Relaxed point defects in SrY3Si4 (P-1)

Each is one defect in a periodic cell, named by the atoms that it adds and removes. Nearby atoms may have rearranged, and its site needn't be the most stable one. Unless it was free, the lattice is the bulk crystal's, which may come from another functional.

One Sr vacancy (Si24Sr5Y18, net moment 1.1 μB), relaxed in r2SCAN+rVV10:
47
Lattice="6.5601 -2.0573 6.3033 4.391 8.6821 -6.3079 -2.1889 2.4739 12.6101" pbc="T T T"
Si 4.407 8.589 -5.001
Y 4.403 6.131 -3.239
Si 2.211 4.347 -1.978
Si 6.591 6.654 -1.281
Sr 2.192 1.852 -0.145
Sr 4.401 8.462 -0.142
Y 4.399 4.858 0.084
Si 2.226 6.514 1.317
Si 6.573 6.553 1.278
Si 4.39 2.378 1.927
Y 2.211 4.076 3.079
Y 6.551 4.061 3.061
Y 2.199 0.494 3.245
Y 8.749 7.108 3.234
Y 4.374 7.093 3.275
Si 0.024 2.314 4.347
Si 2.233 8.871 4.34
Si 4.364 2.193 4.395
Si 6.55 8.783 4.387
Si 8.741 4.662 4.962
Si 4.344 4.621 5.062
Y 4.351 -0.312 6.218
Y 6.58 6.303 6.22
Sr 6.567 2.719 6.448
Y 2.211 2.879 6.384
Y 4.371 9.365 6.382
Si 0.014 4.463 7.594
Si 4.382 4.535 7.568
Si 2.205 0.307 8.23
Si 4.342 6.895 8.19
Si 6.538 0.211 8.273
Si 8.74 6.814 8.27
Y 0.02 1.996 9.361
Y 4.367 2.015 9.381
Y 6.547 8.584 9.356
Y 2.202 5.071 9.467
Y 6.59 5.021 9.565
Si 4.385 6.703 10.672
Si 2.188 2.523 11.321
Si 6.601 2.615 11.352
Y 4.323 4.235 12.52
Sr 4.372 0.637 12.748
Sr 6.623 7.171 12.742
Si 2.155 2.417 13.888
Si 6.571 4.726 14.563
Y 4.351 2.96 15.839
Si 4.349 0.502 17.593

One Y vacancy (Si24Sr6Y17, net moment 0.4 μB), relaxed in r2SCAN+rVV10:
47
Lattice="6.5601 -2.0573 6.3033 4.391 8.6821 -6.3079 -2.1889 2.4739 12.6101" pbc="T T T"
Si 4.415 8.593 -5.001
Y 4.419 6.13 -3.238
Si 2.238 4.361 -1.96
Si 6.603 6.677 -1.314
Sr 2.191 1.868 -0.131
Sr 4.413 8.455 -0.147
Y 4.431 4.867 0.103
Si 2.301 6.509 1.338
Si 6.581 6.577 1.309
Si 4.401 2.395 1.927
Y 2.2 4.072 3.07
Y 6.566 4.056 3.074
Y 2.205 0.494 3.234
Y 8.733 7.113 3.233
Y 4.466 7.093 3.282
Si -0.006 2.281 4.333
Si 6.563 8.906 4.278
Si 4.354 2.18 4.391
Si 2.287 8.869 4.39
Si 4.367 4.55 5.045
Si 8.771 4.617 5.02
Y 4.369 -0.308 6.201
Sr 2.167 6.379 6.176
Y 2.187 2.8 6.377
Sr 6.576 2.818 6.435
Y 4.445 9.403 6.411
Si -0.017 4.424 7.604
Si 4.326 4.501 7.58
Si 2.218 0.345 8.176
Si 6.531 0.228 8.258
Si 8.778 6.781 8.339
Si 4.425 6.879 8.255
Y 0.004 2.005 9.356
Y 4.361 2.027 9.351
Y 6.589 8.599 9.403
Y 2.187 5.035 9.536
Y 6.564 5.08 9.461
Si 4.356 6.711 10.688
Si 2.196 2.557 11.324
Si 6.519 2.587 11.299
Y 4.359 4.24 12.524
Sr 4.301 0.548 12.737
Sr 6.568 7.246 12.755
Si 2.175 2.416 13.894
Si 6.532 4.746 14.578
Y 4.355 2.955 15.847
Si 4.372 0.498 17.626

One Si vacancy (Si23Sr6Y18, net moment 2.3 μB), relaxed in r2SCAN+rVV10:
47
Lattice="6.5601 -2.0573 6.3033 4.391 8.6821 -6.3079 -2.1889 2.4739 12.6101" pbc="T T T"
Si 4.411 8.596 -5.03
Y 4.539 6.241 -3.145
Si 2.247 4.524 -2.391
Si 6.639 6.666 -1.213
Sr 2.2 1.927 -0.218
Sr 4.384 8.467 -0.119
Y 4.385 4.882 0.083
Si 2.212 6.52 1.347
Si 6.574 6.571 1.308
Si 4.425 2.398 1.888
Y 2.212 4.066 3.06
Y 6.466 4.154 3.133
Y 2.215 0.499 3.227
Y 8.76 7.125 3.241
Y 4.37 7.114 3.268
Si 0.026 2.258 4.294
Si 4.354 2.185 4.371
Si 6.541 8.778 4.387
Si 2.192 8.895 4.391
Si 8.761 4.666 4.969
Si 4.353 4.623 5.058
Y 4.369 -0.295 6.224
Y 6.553 6.295 6.232
Sr 2.131 6.377 6.243
Sr 6.622 2.712 6.365
Y 2.19 2.798 6.395
Y 4.399 9.401 6.402
Si 0.002 4.418 7.556
Si 4.379 4.482 7.596
Si 6.558 0.216 8.234
Si 2.207 0.309 8.237
Si 4.384 6.935 8.243
Si 8.715 6.815 8.311
Y -0.008 1.987 9.371
Y 4.37 1.991 9.36
Y 6.557 8.606 9.396
Y 2.212 5.046 9.53
Y 6.549 5.023 9.567
Si 4.393 6.724 10.716
Si 2.174 2.517 11.305
Si 6.54 2.53 11.308
Y 4.316 4.175 12.428
Sr 4.361 0.615 12.739
Sr 6.558 7.109 12.913
Si 2.162 2.441 13.869
Y 4.373 3.004 15.777
Si 4.342 0.524 17.626
